Relaxed point defects in AgHg2InSe4 (Cm)

Each is one defect in a periodic cell, named by the atoms that it adds and removes. Nearby atoms may have rearranged, and its site needn't be the most stable one. Unless it was free, the lattice is the bulk crystal's, which may come from another functional.

Se in place of one Ag atom (Ag5Hg12In6Se25, charge +1), relaxed in r2SCAN+rVV10:
48
Lattice="4.5114 -6.4344 6.6884 4.5114 6.4344 6.6884 -11.2742 -6.4344 6.5613" pbc="T T T"
In -1.682 -2.177 3.142
Se -1.652 -4.337 4.712
Se -1.646 -0.007 4.681
Se -5.742 -4.315 5.406
Se 2.249 2.121 5.416
Se 2.286 -2.165 5.464
Hg 0.779 -0.038 5.727
Hg 0.702 -4.212 5.888
Ag -3.479 -4.368 6.657
Ag -3.378 -0.013 6.769
Se 3.978 -6.443 7.321
Se -2.955 -2.214 8.016
Se -3.008 -6.442 8.109
Se 4.803 -4.115 8.153
Se 4.822 4.116 8.196
Se -7.348 -6.432 8.341
Se 5.02 0.058 8.332
Se 0.619 0.011 8.535
Se 0.543 -4.278 8.616
Hg -8.572 -4.337 9.429
Hg -8.555 -8.502 9.478
In -4.994 -2.131 9.532
Hg -0.78 2.109 9.548
In -5.06 -6.432 9.611
Hg -0.818 -6.411 9.608
Hg -0.771 -2.073 9.554
In 2.84 -4.282 9.823
In 2.913 -0.004 9.758
Se -5.174 0.001 11.096
Se -5.092 -8.591 11.172
Se -5.079 -4.27 11.169
Se 2.874 -2.109 11.386
Se -1.219 -2.115 12.1
Hg -2.78 -0.004 12.078
Hg -2.687 -8.558 12.204
Se -1.149 -6.436 12.168
Hg -2.677 -4.306 12.226
Se 6.744 -0.01 12.202
Hg 5.222 -2.251 12.578
Ag -6.697 -8.338 13.31
Ag -6.747 -4.446 13.253
Ag 1.057 -2.085 13.337
Se 1.548 -4.239 14.7
Se -2.827 -8.61 15.07
Se -2.833 -4.241 15.084
Se 5.05 -2.136 15.302
Hg -3.824 -6.432 16.22
In -0.487 -4.3 16.223

Se in place of one Hg atom (Ag6Hg11In6Se25, charge +2), relaxed in r2SCAN+rVV10:
48
Lattice="4.5114 -6.4344 6.6884 4.5114 6.4344 6.6884 -11.2742 -6.4344 6.5613" pbc="T T T"
Ag -0.008 -0.012 0.138
In -1.637 -2.151 3.043
Se -1.674 -4.294 4.627
Se -1.663 0.015 4.593
Se -5.581 -4.381 5.368
Se 2.245 -2.139 5.515
Se 2.231 2.18 5.543
Hg 0.737 -4.292 5.668
Hg 0.752 0.013 5.672
Ag -3.373 -4.262 6.715
Ag 4.521 -2.174 6.762
Ag 4.523 2.14 6.765
Se -3.05 -2.079 8.049
Se 4.852 -0.015 8.123
Se -2.938 -6.373 8.205
Se 4.895 -4.289 8.174
Se 4.892 4.267 8.166
Se -7.29 -6.424 8.478
Se 0.548 -4.235 8.494
Se 0.559 0.012 8.483
Hg -8.678 -8.53 9.515
Hg -8.691 -4.325 9.545
Hg -0.769 -2.105 9.469
Hg -0.833 2.085 9.462
Se -0.873 -6.49 9.671
In 2.86 -4.254 9.718
In -5.031 -2.139 9.655
In 2.853 0.005 9.712
In -5.049 -6.454 9.782
Se -5.029 -8.633 11.275
Se -5.027 -4.271 11.285
Se 2.806 -2.121 11.328
Se -5.075 -0.01 11.278
Se -1.347 -6.468 11.95
Se -1.031 -2.076 12.068
Se 6.772 0.013 12.188
Hg 5.231 -2.097 12.326
Hg -2.682 -0.031 12.336
Hg -2.731 -8.881 12.54
Hg -2.707 -4.001 12.49
Ag 0.971 -6.464 13.186
Ag 1.153 -2.084 13.501
Se 1.441 -4.363 14.686
Se -2.858 -8.566 15.202
Se -2.846 -4.299 15.17
Se 5.052 -2.195 15.216
Hg -4.25 -6.409 16.18
In -0.516 -4.332 16.332

Se in place of one In atom (Ag6Hg12In5Se25, charge +1), loosely relaxed in r2SCAN+rVV10:
48
Lattice="4.5114 -6.4344 6.6884 4.5114 6.4344 6.6884 -11.2742 -6.4344 6.5613" pbc="T T T"
In -1.638 -2.142 3.056
Se -1.705 -4.29 4.655
Se -1.73 -0.006 4.667
Se -5.642 -4.252 5.4
Se 2.26 -2.119 5.541
Se 2.263 2.114 5.547
Hg 0.747 -4.259 5.616
Hg 0.697 -0.003 5.68
Ag 4.441 -6.432 6.726
Ag -3.426 -4.291 6.772
Ag 4.524 -2.237 6.914
Ag 4.532 2.236 6.923
Se -3.011 -2.118 8.081
Se -3.221 -6.451 8.196
Se 4.947 -4.386 8.249
Se 4.827 -0.003 8.177
Se 4.949 4.39 8.251
Se -7.083 -6.422 8.482
Se 0.562 -4.32 8.495
Se 0.54 0.002 8.518
Hg -0.727 -2.161 9.514
Hg -0.723 2.168 9.526
Hg -8.55 -8.68 9.562
Hg -8.565 -4.148 9.572
In -5.044 -2.077 9.64
Se -5.042 -6.436 9.686
Hg -0.571 -6.435 9.677
In 2.869 -4.307 9.744
In 2.827 -0.007 9.751
Se -5.211 -8.849 11.336
Se -5.213 -4.024 11.333
Se 2.806 -2.155 11.343
Se -5.047 -0.004 11.286
Se -1.342 -6.439 12.115
Se -1.142 -2.189 12.076
Hg -2.546 0.001 12.083
Se 6.722 -0.003 12.122
Hg -2.806 -8.654 12.219
Hg -2.805 -4.232 12.208
Hg 5.257 -2.181 12.307
Ag 0.952 -6.432 13.358
Ag 1.069 -2.172 13.446
Se 1.506 -4.322 14.782
Se -2.825 -8.552 15.078
Se -2.82 -4.296 15.074
Se 5.077 -2.117 15.185
Hg -4.144 -6.416 16.122
In -0.533 -4.364 16.332

Ag in place of one Se atom (Ag7Hg12In6Se23, charge +1), relaxed in r2SCAN+rVV10:
48
Lattice="4.5114 -6.4344 6.6884 4.5114 6.4344 6.6884 -11.2742 -6.4344 6.5613" pbc="T T T"
Ag -0.015 -0.021 0.049
In -1.826 -2.171 3.067
Se -1.704 -4.319 4.647
Se -1.884 -0.007 4.703
Se -5.946 -4.08 5.331
Se 2.157 2.14 5.365
Se 2.172 -2.123 5.45
Hg 0.663 0.008 5.695
Hg 0.725 -4.301 5.756
Ag -3.668 -4.422 6.44
Ag 4.387 2.074 6.718
Ag -2.82 -0.219 7.622
Se -3.178 -6.4 8.12
Se 4.756 -4.263 8.076
Se 4.871 -0.038 8.123
Se 4.665 4.251 8.136
Se -2.979 -2.587 8.221
Se -7.496 -6.445 8.505
Se 0.543 -0.007 8.54
Se 0.462 -4.39 8.6
Hg -8.764 -4.137 9.329
Hg -8.871 -8.679 9.413
Hg -0.881 2.059 9.517
Hg -0.647 -2.146 9.624
In -5.201 -6.496 9.711
Hg -1.061 -6.436 9.689
In 2.815 -4.314 9.727
In -5.029 -2.217 9.729
In 2.901 -0.006 9.728
Se -5.03 -0.019 11.243
Se -4.831 -8.573 11.298
Se -5.019 -4.372 11.341
Se 2.862 -2.154 11.297
Se -1.258 -2.267 12.133
Se 6.747 0.017 12.099
Hg -2.155 -7.825 12.176
Ag 0.031 -5.954 12.214
Hg -2.496 -4.677 12.265
Hg 5.268 -2.106 12.495
Hg -2.63 -0.004 12.464
Ag -6.728 -8.544 13.153
Ag 1.086 -1.98 13.244
Se 1.338 -4.228 14.623
Se -2.72 -8.545 15.006
Se -2.842 -4.287 15.101
Se 4.865 -2.122 15.275
Hg -4.1 -6.492 16.094
In -0.565 -4.259 16.395

Ag in place of one Se atom (Ag7Hg12In6Se23, charge -1), relaxed in r2SCAN+rVV10:
48
Lattice="4.5114 -6.4344 6.6884 4.5114 6.4344 6.6884 -11.2742 -6.4344 6.5613" pbc="T T T"
Ag -0.017 0.022 0.094
In -1.677 -2.205 3.061
Se -1.706 -0.006 4.616
Se -1.773 -4.347 4.727
Se 2.222 -2.142 5.422
Se 2.238 2.094 5.42
Se -5.513 -4.356 5.533
Hg 0.679 -0.022 5.693
Hg 0.714 -4.215 5.896
Ag -3.4 -4.989 7.319
Se -3.068 -2.323 8
Se 4.813 -4.208 8.086
Se 4.788 4.238 8.081
Se 4.826 0 8.203
Se -7.469 -6.438 8.528
Se 0.49 0.019 8.513
Se 0.51 -4.287 8.653
Hg -1.478 -6.406 9.132
In -4.887 -6.44 9.324
Hg -8.778 -8.606 9.398
Hg -8.741 -4.248 9.396
Hg -0.836 -2.113 9.581
Hg -0.85 2.148 9.596
In 2.86 -4.253 9.747
In -5.007 -2.178 9.697
In 2.798 -0.012 9.752
Se -4.957 -8.543 11.226
Se -4.965 -4.326 11.22
Se -4.996 0 11.255
Se 2.762 -2.11 11.406
Se -1.138 -6.44 11.766
Se -1 -2.095 12.209
Se 6.692 -0.013 12.2
Hg -2.531 -8.617 12.373
Hg -2.539 -4.264 12.373
Hg -2.633 -0.012 12.484
Hg 5.256 -2.267 12.583
Ag -6.736 -8.479 13.191
Ag -6.723 -4.372 13.216
Ag 3.431 -0.028 13.155
Ag 1.079 -6.42 13.421
Ag 1.074 -1.429 14.016
Se 1.44 -4.096 14.696
Se -2.813 -8.538 15.175
Se -2.818 -4.316 15.175
Se 5 -2.115 15.335
Hg -4.185 -6.421 16.208
In -0.501 -4.258 16.39

Ag in place of one Se atom (Ag7Hg12In6Se23, charge -3), loosely relaxed in r2SCAN+rVV10:
48
Lattice="4.5114 -6.4344 6.6884 4.5114 6.4344 6.6884 -11.2742 -6.4344 6.5613" pbc="T T T"
In -1.592 -2.109 2.984
Se -1.639 -4.203 4.644
Se -1.483 0.041 4.67
Se -5.453 -4.4 5.298
Se 2.378 2.278 5.493
Se 2.195 -2.107 5.615
Hg 0.908 0.159 5.88
Hg 0.697 -4.265 5.969
Ag -5.727 -2.041 6.481
Ag 4.562 -2.06 6.828
Ag -3.265 -4.261 6.855
Se -3.13 -6.499 8.077
Se 4.731 -4.298 8.135
Se -3.219 -1.957 8.051
Se 4.947 4.338 8.141
Se 4.777 0.105 8.22
Se -7.537 -6.257 8.409
Se 0.413 -4.299 8.636
Se 0.423 0.133 8.644
Hg -1.174 2.427 9.383
Hg -8.861 -4.093 9.456
Hg -0.835 -2.037 9.531
Hg -8.644 -8.417 9.647
In -5.213 -6.299 9.556
In 2.759 -4.238 9.772
In 2.765 0.052 9.805
In -5.026 -2.14 9.942
Hg -0.204 -6.346 10.581
Hg -2.543 -8.052 10.733
Se -5.405 -8.474 11.121
Se -4.679 -4.383 11.268
Se -4.796 0.146 11.289
Se 2.727 -2.106 11.399
Se -1.69 -2.652 11.909
Se 6.696 0.02 12.198
Hg -2.125 -0.178 12.506
Hg 5.154 -2.15 12.565
Hg -2.044 -5.81 13.047
Ag -6.669 -0.025 13.136
Ag 0.856 -6.308 13.153
Ag -6.461 -4.231 13.151
Ag 0.375 -1.813 13.183
Se 1.185 -4.11 14.555
Se -2.998 -4.106 15.131
Se 5.085 -2.04 15.26
Se -2.797 -8.464 15.36
Hg -4.194 -6.229 16.209
In -0.692 -4.217 16.366

Ag in place of one Se atom (Ag7Hg12In6Se23, charge -2, atomic moments summing to 0.7 μB), loosely relaxed in r2SCAN+rVV10:
48
Lattice="4.5114 -6.4344 6.6884 4.5114 6.4344 6.6884 -11.2742 -6.4344 6.5613" pbc="T T T"
In -1.588 -2.18 3.018
Se -1.589 0.023 4.639
Se -1.607 -4.24 4.697
Se -5.517 -4.262 5.362
Se 2.236 2.238 5.504
Se 2.178 -2.123 5.553
Hg 0.797 0.071 5.874
Hg 0.76 -4.303 5.975
Ag -11.161 -6.396 6.525
Ag -3.311 -4.297 6.808
Ag 4.482 -2.057 6.814
Se -3.177 -6.48 8.135
Se -3.165 -2.009 8.062
Se 4.889 4.319 8.108
Se 4.737 -4.249 8.176
Se 4.78 0.095 8.211
Se -7.608 -6.278 8.41
Se 0.395 -4.388 8.721
Se 0.456 0.097 8.665
Hg -1.029 2.375 9.449
Hg -8.691 -8.524 9.545
Hg -8.794 -4.062 9.482
Hg -0.777 -2.082 9.537
In -5.299 -6.267 9.578
In 2.763 -4.194 9.785
In 2.806 0.035 9.827
In -5.005 -2.147 9.917
Hg -2.609 -8.03 10.633
Hg -0.27 -6.518 10.55
Se -5.36 -8.506 11.108
Se -4.781 -4.361 11.302
Se -4.831 0.128 11.287
Se 2.706 -2.091 11.441
Se -1.692 -2.554 11.92
Se 6.753 0.002 12.202
Hg 5.156 -2.097 12.518
Hg -2.184 -0.063 12.489
Hg -1.652 -5.418 12.9
Ag -1.256 -8.257 13.151
Ag 0.999 -6.352 13.217
Ag -6.636 -4.25 13.156
Ag 0.384 -1.807 13.222
Se 1.295 -4.116 14.604
Se -2.942 -4.215 15.071
Se -2.773 -8.446 15.279
Se 5.109 -2.048 15.279
Hg -4.195 -6.302 16.2
In -0.647 -4.256 16.337

Ag in place of one In atom (Ag7Hg12In5Se24, charge -2), relaxed in r2SCAN+rVV10:
48
Lattice="4.5114 -6.4344 6.6884 4.5114 6.4344 6.6884 -11.2742 -6.4344 6.5613" pbc="T T T"
Ag -0.039 -0.002 0.072
In -1.668 -2.152 3.041
Se -1.686 -4.288 4.628
Se -1.689 -0.001 4.642
Se -5.637 -4.302 5.441
Se 2.229 -2.152 5.444
Se 2.226 2.152 5.441
Hg 0.744 -0.001 5.703
Hg 0.714 -4.273 5.764
Ag -3.362 -4.231 6.747
Ag 4.516 -2.168 6.733
Ag 4.508 2.168 6.736
Se -2.988 -6.442 7.942
Se -3.04 -2.091 8.139
Se 4.86 -0.001 8.142
Se 4.849 -4.295 8.175
Se 4.849 4.293 8.178
Se -7.266 -6.431 8.491
Se 0.555 0.004 8.529
Se 0.531 -4.298 8.554
Hg -8.61 -8.477 9.421
Hg -8.609 -4.379 9.418
Hg -0.982 -6.439 9.515
Hg -0.783 -2.145 9.564
Hg -0.781 2.157 9.569
Ag -4.896 -6.444 9.656
In 2.843 -4.29 9.725
In -5.039 -2.194 9.748
In 2.866 -0.002 9.726
Se -5.074 -8.595 11.265
Se -5.073 -4.292 11.268
Se 2.826 -2.152 11.312
Se -5.057 -0.008 11.278
Se -1.21 -6.436 12.1
Se -1.125 -2.129 12.126
Se 6.71 0.001 12.149
Hg -2.711 -8.637 12.321
Hg -2.703 -4.232 12.314
Hg 5.225 -2.16 12.439
Hg -2.701 0.003 12.509
Ag 1.042 -6.435 13.356
Ag 1.147 -2.217 13.427
Se 1.476 -4.349 14.83
Se -2.817 -8.576 15.174
Se -2.813 -4.282 15.17
Se 5.049 -2.137 15.236
Hg -4.131 -6.421 16.142
In -0.526 -4.262 16.436

Ag in place of one In atom (Ag7Hg12In5Se24, charge -1, atomic moments summing to 0.8 μB), relaxed in r2SCAN+rVV10:
48
Lattice="4.5114 -6.4344 6.6884 4.5114 6.4344 6.6884 -11.2742 -6.4344 6.5613" pbc="T T T"
Ag -0.018 0.002 0.063
In -1.67 -2.148 3.043
Se -1.69 -4.29 4.632
Se -1.701 -0.004 4.654
Se -5.667 -4.306 5.423
Se 2.235 -2.151 5.447
Se 2.239 2.149 5.444
Hg 0.727 -4.273 5.732
Hg 0.752 0.001 5.663
Ag -3.423 -4.249 6.737
Ag 4.533 -2.165 6.736
Ag 4.536 2.164 6.738
Se -2.989 -6.434 7.981
Se -3.03 -2.127 8.128
Se 4.85 -0.001 8.14
Se 4.839 -4.295 8.169
Se 4.842 4.297 8.168
Se -7.255 -6.433 8.504
Se 0.532 -4.29 8.541
Se 0.558 0.002 8.51
Hg -8.624 -8.473 9.425
Hg -8.625 -4.389 9.419
Hg -0.898 -6.434 9.515
Hg -0.732 -2.13 9.564
Hg -0.728 2.137 9.568
Ag -4.875 -6.447 9.696
In 2.839 -4.297 9.736
In -5.057 -2.189 9.733
In 2.863 -0.005 9.734
Se -5.072 -8.594 11.263
Se -5.072 -4.289 11.259
Se 2.822 -2.15 11.322
Se -5.05 -0.005 11.258
Se -1.19 -6.437 12.096
Se -1.153 -2.137 12.109
Se 6.718 0 12.154
Hg -2.718 -8.613 12.345
Hg -2.719 -4.26 12.342
Hg 5.241 -2.164 12.414
Hg -2.721 -0.005 12.542
Ag 1.034 -6.432 13.411
Ag 1.089 -2.185 13.426
Se 1.486 -4.307 14.818
Se -2.832 -8.579 15.169
Se -2.827 -4.282 15.168
Se 5.044 -2.141 15.227
Hg -4.15 -6.425 16.146
In -0.543 -4.259 16.422

Hg in place of one Se atom (Ag6Hg13In6Se23, charge +2), relaxed in r2SCAN+rVV10:
48
Lattice="4.5114 -6.4344 6.6884 4.5114 6.4344 6.6884 -11.2742 -6.4344 6.5613" pbc="T T T"
Ag 0.038 -0.022 0.055
In -1.616 -2.168 3.048
Se -1.66 -4.309 4.622
Se -1.724 -0.005 4.606
Se -5.6 -4.259 5.366
Se 2.22 -2.126 5.491
Se 2.21 2.141 5.493
Hg 0.757 -4.288 5.658
Hg 0.703 0.005 5.688
Ag -3.355 -4.418 6.651
Ag 4.456 -2.207 6.796
Ag -3.135 -0.014 6.826
Ag 4.446 2.162 6.797
Se -3.123 -2.24 8.034
Se 4.814 -0.019 8.1
Se -3.01 -6.437 8.198
Se 4.885 -4.332 8.16
Se 4.89 4.293 8.157
Se -7.284 -6.428 8.462
Se 0.579 -4.167 8.523
Se 0.524 0.002 8.504
Hg -0.539 -6.434 9.101
Hg -8.692 -8.491 9.496
Hg -8.694 -4.359 9.498
Hg -0.896 -2.057 9.465
Hg -0.881 2.075 9.465
In -5.028 -6.441 9.741
In 2.889 -4.275 9.738
In -5.052 -2.138 9.706
In 2.837 -0.005 9.716
Se -5.084 -8.592 11.306
Se -5.091 -4.291 11.31
Se 2.843 -2.13 11.313
Se -4.982 -0.003 11.29
Hg -1.146 -6.442 12.104
Se -1.086 -2.174 12.058
Se 6.773 0.009 12.205
Hg 5.268 -2.125 12.331
Hg -2.543 -0.001 12.35
Hg -2.85 -8.891 12.617
Hg -2.85 -3.977 12.592
Ag 1.154 -2.035 13.355
Se 1.404 -4.219 14.719
Se -2.866 -4.309 15.236
Se 5.1 -2.259 15.202
Se -2.881 -8.538 15.252
Hg -4.35 -6.401 16.197
In -0.528 -4.311 16.387

Hg in place of one Se atom (Ag6Hg13In6Se23, charge -2), loosely relaxed in r2SCAN+rVV10:
48
Lattice="4.5114 -6.4344 6.6884 4.5114 6.4344 6.6884 -11.2742 -6.4344 6.5613" pbc="T T T"
In -1.517 -2.241 2.971
Se -1.629 -4.306 4.644
Se -1.534 -0.075 4.562
Se 2.307 2.168 5.416
Se -5.772 -4.026 5.462
Se 2.219 -2.174 5.583
Hg 0.851 0.046 5.788
Hg 0.679 -4.296 6.048
Ag -3.465 -4.379 6.643
Ag 4.501 6.4 6.708
Ag -2.79 0.075 6.936
Se -3.188 -6.596 7.852
Se -3.091 -2.194 8.003
Se 4.972 4.223 8.063
Se 4.818 -4.319 8.161
Se 4.838 -0.033 8.216
Se -7.489 -6.393 8.375
Se 0.454 -0.073 8.644
Se 0.384 -4.459 8.694
Hg -8.606 -4.183 9.406
In -5.13 -6.411 9.483
Hg -8.716 -8.459 9.596
Hg -0.648 2.228 9.64
In 2.78 -4.306 9.692
Hg -0.892 -2.267 9.65
In -5.056 -2.103 9.658
In 2.815 -0.04 9.771
Hg -1.172 -7.095 9.903
Se -5.05 -4.312 11.091
Se -5.11 -8.49 11.165
Se -5.026 0.053 11.222
Se 2.738 -2.201 11.358
Hg -0.156 -5.104 11.954
Se -1.801 -2.321 12.067
Hg -2.501 -8.047 12.177
Se 6.68 -0.014 12.179
Hg -2.446 0.142 12.266
Hg 5.188 -2.195 12.37
Hg -3.01 -5.432 12.821
Ag -6.62 -4.403 13.21
Ag 0.548 -2.286 13.157
Ag -6.663 -8.592 13.289
Se 1.562 -4.098 14.86
Se -2.834 -8.478 15.064
Se 5.246 -2.273 15.117
Se -2.857 -4.15 15.277
Hg -4.1 -6.358 16.198
In -0.502 -4.231 16.388

Hg in place of one Se atom (Ag6Hg13In6Se23, charge -4), relaxed in r2SCAN+rVV10:
48
Lattice="4.5114 -6.4344 6.6884 4.5114 6.4344 6.6884 -11.2742 -6.4344 6.5613" pbc="T T T"
In -1.522 -2.167 2.974
Se -1.198 0.024 4.524
Se -1.709 -4.2 4.72
Se -6.069 -4.18 5.455
Se 2.309 -2.162 5.467
Se 2.309 2.195 5.485
Hg 0.709 -4.222 5.91
Hg 1.027 0.003 6.167
Ag -2.954 0.156 6.522
Ag -3.755 -4.332 6.595
Se -3.047 -2.106 7.868
Se -3.079 -6.403 8.002
Se 4.854 -4.213 8.029
Se 4.948 4.255 8.049
Se -7.555 -6.35 8.302
Se 4.705 0.084 8.35
Se 0.593 -4.34 8.601
Se 0.361 -0.004 8.818
In -5.211 -6.343 9.417
Hg -8.505 -8.579 9.456
Hg -8.701 -4.165 9.454
Hg -1.007 -2.377 9.552
In -5.063 -2.079 9.564
Hg -0.892 2.417 9.629
In 2.943 -4.205 9.713
In 2.722 0.01 9.931
Hg -2.295 -7.843 10.753
Se -5.323 -8.602 10.869
Hg -0.091 -5.984 10.867
Se -4.889 -4.243 10.994
Se -4.819 0.024 11.121
Se 2.837 -2.178 11.466
Se -1.579 -2.731 12.064
Se 6.747 0.03 12.209
Hg -1.929 -0.236 12.258
Hg 5.279 -2.138 12.679
Hg -4.137 -6.481 12.803
Ag -6.509 -4.353 13.106
Ag -6.563 -8.386 13.234
Ag 0.605 -1.915 13.203
Ag -6.572 -0.005 13.155
Hg -1.251 -6.462 13.522
Se 1.514 -4.104 14.633
Se -2.91 -4.305 15.019
Se -2.88 -8.555 15.064
Se 5.109 -1.987 15.378
Hg -4.064 -6.412 16.229
In -0.561 -4.372 16.18

Hg in place of one Se atom (Ag6Hg13In6Se23, charge +1, atomic moments summing to 0.6 μB), loosely relaxed in r2SCAN+rVV10:
48
Lattice="4.5114 -6.4344 6.6884 4.5114 6.4344 6.6884 -11.2742 -6.4344 6.5613" pbc="T T T"
Ag 0.015 -0.028 0.038
In -1.647 -2.197 2.998
Se -1.728 -0.003 4.548
Se -1.665 -4.308 4.614
Se -5.651 -4.216 5.348
Se 2.219 -2.098 5.5
Se 2.224 2.112 5.497
Hg 0.755 -4.259 5.664
Hg 0.664 0.01 5.659
Ag -3.398 -4.458 6.641
Ag 4.484 -2.23 6.764
Ag -3.049 -0.01 6.805
Ag 4.486 2.173 6.778
Se -3.114 -2.246 8.01
Se 4.805 -0.027 8.089
Se -2.912 -6.441 8.199
Se 4.895 -4.34 8.158
Se 4.901 4.297 8.16
Se -7.288 -6.427 8.425
Se 0.573 -4.199 8.457
Se 0.507 0.006 8.511
Hg -0.845 -2.12 9.446
Hg -0.83 2.15 9.445
Hg -8.687 -8.463 9.516
Hg -0.499 -6.444 9.528
Hg -8.689 -4.385 9.511
In -4.989 -6.434 9.646
In 2.854 -4.245 9.682
In -5.037 -2.136 9.692
In 2.823 -0.005 9.71
Se -5.081 -8.57 11.261
Se -5.091 -4.299 11.264
Se 2.837 -2.135 11.303
Se -4.989 0 11.279
Se -1.147 -2.217 12.039
Hg -1.139 -6.433 12.24
Se 6.736 0.004 12.218
Hg 5.266 -2.164 12.322
Hg -2.536 0.002 12.331
Hg -2.859 -8.759 12.674
Hg -2.861 -4.12 12.665
Ag 1.101 -1.997 13.337
Se 1.41 -4.207 14.703
Se 5.106 -2.232 15.128
Se -2.898 -8.551 15.299
Se -2.891 -4.292 15.297
Hg -4.382 -6.406 16.208
In -0.516 -4.301 16.379

Hg in place of one Se atom (Ag6Hg13In6Se23, charge -1, atomic moments summing to 0.7 μB), loosely relaxed in r2SCAN+rVV10:
48
Lattice="4.5114 -6.4344 6.6884 4.5114 6.4344 6.6884 -11.2742 -6.4344 6.5613" pbc="T T T"
In -1.644 -2.192 3.041
Se -1.517 -0.039 4.619
Se -1.687 -4.305 4.664
Se -5.753 -4.023 5.446
Se 2.29 -2.191 5.45
Se 2.253 2.205 5.492
Hg 0.904 -0.006 5.759
Hg 0.7 -4.249 5.883
Ag 4.471 -6.438 6.737
Ag -3.481 -4.443 6.704
Ag -2.826 -0.021 6.957
Se -3.194 -6.632 7.999
Se -3.043 -2.27 8.084
Se 4.82 4.244 8.092
Se 4.825 -4.297 8.168
Se 4.857 -0.035 8.207
Se -7.521 -6.387 8.387
Se 0.453 -4.369 8.594
Se 0.515 -0.068 8.604
Hg -8.744 -8.571 9.428
Hg -8.688 -4.19 9.48
In -5.22 -6.484 9.573
Hg -0.634 2.134 9.622
In 2.801 -4.287 9.714
In -5.046 -2.156 9.675
Hg -0.81 -2.24 9.676
In 2.855 -0.021 9.778
Hg -1.194 -6.742 9.887
Se -5.09 -8.595 11.182
Se -5.068 -4.356 11.161
Se -5.074 0.016 11.227
Se 2.773 -2.171 11.37
Hg 0.023 -4.98 11.866
Se -1.663 -2.263 12.116
Hg -2.488 -8.071 12.197
Se 6.691 0.012 12.154
Hg -2.578 0.169 12.266
Hg -2.851 -5.353 12.489
Hg 5.192 -2.13 12.475
Ag 0.707 -2.326 13.179
Ag -6.694 -8.583 13.299
Ag -6.695 -4.378 13.271
Se 1.544 -4.201 14.871
Se -2.811 -8.549 15.088
Se -2.859 -4.275 15.091
Se 5.056 -2.121 15.27
Hg -4.084 -6.427 16.176
In -0.568 -4.296 16.326

Hg in place of one Se atom (Ag6Hg13In6Se23, charge -3, atomic moments summing to 0.7 μB), loosely relaxed in r2SCAN+rVV10:
48
Lattice="4.5114 -6.4344 6.6884 4.5114 6.4344 6.6884 -11.2742 -6.4344 6.5613" pbc="T T T"
In -1.501 -2.226 2.959
Se -1.226 0.013 4.479
Se -1.663 -4.221 4.745
Se -6.101 -4.112 5.428
Se 2.33 2.2 5.48
Se 2.311 -2.175 5.562
Hg 0.747 -4.298 5.977
Hg 1.02 0.03 6.125
Ag -2.955 0.153 6.422
Ag -3.782 -4.286 6.545
Se -3.067 -2.083 7.862
Se -3.116 -6.379 7.957
Se 4.858 -4.131 7.995
Se 4.961 4.253 8.023
Se -7.611 -6.359 8.308
Se 4.761 0.087 8.374
Se 0.555 -4.395 8.708
Se 0.377 -0.049 8.805
In -5.253 -6.288 9.352
Hg -8.734 -4.159 9.444
Hg -8.628 -8.537 9.54
Hg -1.067 -2.387 9.571
In -5.047 -2.085 9.595
Hg -0.898 2.308 9.594
In 2.961 -4.192 9.691
In 2.739 0.007 9.921
Hg -2.436 -7.884 10.729
Hg -0.186 -6.222 10.71
Se -5.205 -8.562 10.843
Se -4.852 -4.277 11.009
Se -4.808 0.032 11.14
Se 2.817 -2.182 11.459
Se -1.623 -2.691 12.091
Hg -1.939 -0.185 12.268
Se 6.769 -0.017 12.279
Hg 5.234 -2.164 12.658
Hg -4 -6.423 12.905
Ag -6.449 -8.273 13.141
Ag -6.473 -4.395 13.101
Ag 0.574 -1.926 13.208
Ag -6.521 0.047 13.199
Hg -1.187 -6.315 13.476
Se 1.498 -4.113 14.612
Se -2.852 -8.532 15.096
Se -2.942 -4.247 15.121
Se 5.128 -2.086 15.372
In -0.562 -4.382 16.182
Hg -4.025 -6.407 16.299

Hg in place of one Ag atom (Ag5Hg13In6Se24, charge +1), relaxed in r2SCAN+rVV10:
48
Lattice="4.5114 -6.4344 6.6884 4.5114 6.4344 6.6884 -11.2742 -6.4344 6.5613" pbc="T T T"
In -1.687 -2.153 3.06
Se -1.681 -4.292 4.635
Se -1.7 -0.001 4.636
Se -5.651 -4.268 5.424
Se 2.236 -2.119 5.478
Se 2.23 2.134 5.482
Hg 0.702 0.005 5.717
Hg 0.703 -4.21 5.761
Ag -3.386 -4.283 6.715
Ag -3.407 -0.01 6.713
Hg 4.367 -6.435 6.812
Ag 4.495 -2.134 6.77
Ag 4.491 2.13 6.77
Se -3.015 -6.44 8.078
Se -3.019 -2.142 8.107
Se 4.885 -4.273 8.203
Se 4.886 -0.001 8.175
Se 4.885 4.273 8.2
Se -7.321 -6.43 8.436
Se 0.53 -4.287 8.535
Se 0.554 0.005 8.522
Hg -8.555 -8.552 9.509
Hg -8.553 -4.313 9.515
Hg -0.802 -6.426 9.561
Hg -0.774 -2.116 9.554
Hg -0.769 2.136 9.552
In -5.013 -6.436 9.658
In 2.821 -4.289 9.749
In -5.037 -2.165 9.656
In 2.862 -0.001 9.719
Se -5.081 -8.576 11.252
Se -5.082 -4.295 11.256
Se 2.82 -2.142 11.322
Se -5.053 0.002 11.257
Se -1.161 -6.428 12.12
Se -1.147 -2.15 12.113
Se 6.652 0.001 12.1
Hg -2.659 -8.573 12.283
Hg -2.659 -4.282 12.291
Hg -2.608 0.012 12.304
Hg 5.2 -2.215 12.444
Ag 1.115 -2.167 13.407
Se 1.498 -4.306 14.792
Se -2.829 -8.595 15.13
Se -2.832 -4.273 15.132
Se 5.045 -2.133 15.223
Hg -4.087 -6.438 16.111
In -0.525 -4.273 16.337
